Li4IrCu (I422)

Li4IrCu was derived from Mg4IrCu (I422; itself a constructed crystal) by replacing Mg by Li.

How was it computed?
The geometry is from r2SCAN (our DFT code, 500 eV cutoff) under symmetry constraints. Values from the hybrid HSE06 (our DFT code) follow a separate relaxation.

Computing times, on virtual CPUs of a shared Intel Xeon server
Method | k-points | One run
r2SCAN (our DFT code) | 9×9×9 | 65 s on 1 CPU
LAK (VASP) | 9×9×9 | not given
HSE12s (VASP) | 8×8×8 | not given
HSE06 (our DFT code) | 9×9×9 | 1.7 min on 6 CPUs
One run is the wall time to compute the 6-atom cell from scratch, at fixed geometry with those k-points, plus any analysis of its bands, orbitals and charges, which differs between methods.

r2SCAN: This metal's phonons change too much with the k-mesh or smearing to give. The plasma energy is the unscreened one, from the bands' slopes on the Fermi surface, which was sampled on a fine grid of its own, and not on the k-mesh. It is not the plasmon's energy, which is shifted by transitions between bands. Among metals that have been measured, Drude fits to optical data mostly come within 10% of such values for simple and noble metals. They are up to about 40% lower for transition metals and their compounds, and lower still for strongly correlated ones. The mean over directions is a root mean square, and can be far from the value in any one direction: here the values in the basal plane and along c differ by a factor of up to 1.8. Spin-orbit coupling can matter with Ir: in tests on metals with 5d elements, it lowered the plasma energy by 5% typically and 17% at most. The product ρλ of resistivity and mean free path follows from the Fermi surface alone, which was sampled on a fine grid of its own, and not on the k-mesh. It assumes one mean free path λ for all electrons, and gives neither ρ nor λ by itself. The smaller it is, the less resistivity a thin film's or wire's surfaces add. As a guide to real films it is rough: among metals that have been measured, fits to resistivity against thickness match it for some, and are larger for most, at times tenfold. The mean over directions is a harmonic one, and can be far from the value in any one direction: here the values in the basal plane and along c differ by a factor of up to 2.2. Spin-orbit coupling can matter with Ir: in tests on W and Pt, it raised ρλ by 10 to 25%. HSE06 tends to make a metal's bands too wide and its moments too large, so a GGA is often nearer to measurement.

Where are the atoms?
The crystal is tetragonal (I422). Its primitive cell in extended XYZ format, in Å:
6
Lattice="-3.0826 3.0826 2.4516 3.0826 -3.0826 2.4516 3.0826 3.0826 -2.4516" pbc="T T T"
Li 1.071 4.153 1.226
Li 2.012 1.071 1.226
Li -1.071 2.012 1.226
Li 4.153 -1.071 1.226
Cu 0 0 2.452
Ir 0 0 0

What does the calculation predict?
Formation energy (eV/atom): r2SCAN gives −0.017, HSE06 gives −0.018
Volume per atom (Å³): r2SCAN gives 15.53, HSE06 gives 15.52
Drude plasma energy (mean over directions), in eV: r2SCAN gives 3.85
Resistivity times mean free path, ρλ (mean over directions), in 10⁻¹⁶ Ω m²: r2SCAN gives 22.8

It has no band gap in r2SCAN, and the states at the Fermi level are mainly Li s and Ir d. It has none in HSE12s or HSE06 either.

What is known of its stability?
At 0 K, r2SCAN finds no imaginary vibration at the zone centre, though PBEsol in our DFT code finds an imaginary vibration in a supercell of 48 atoms, which may only come from too few k-points.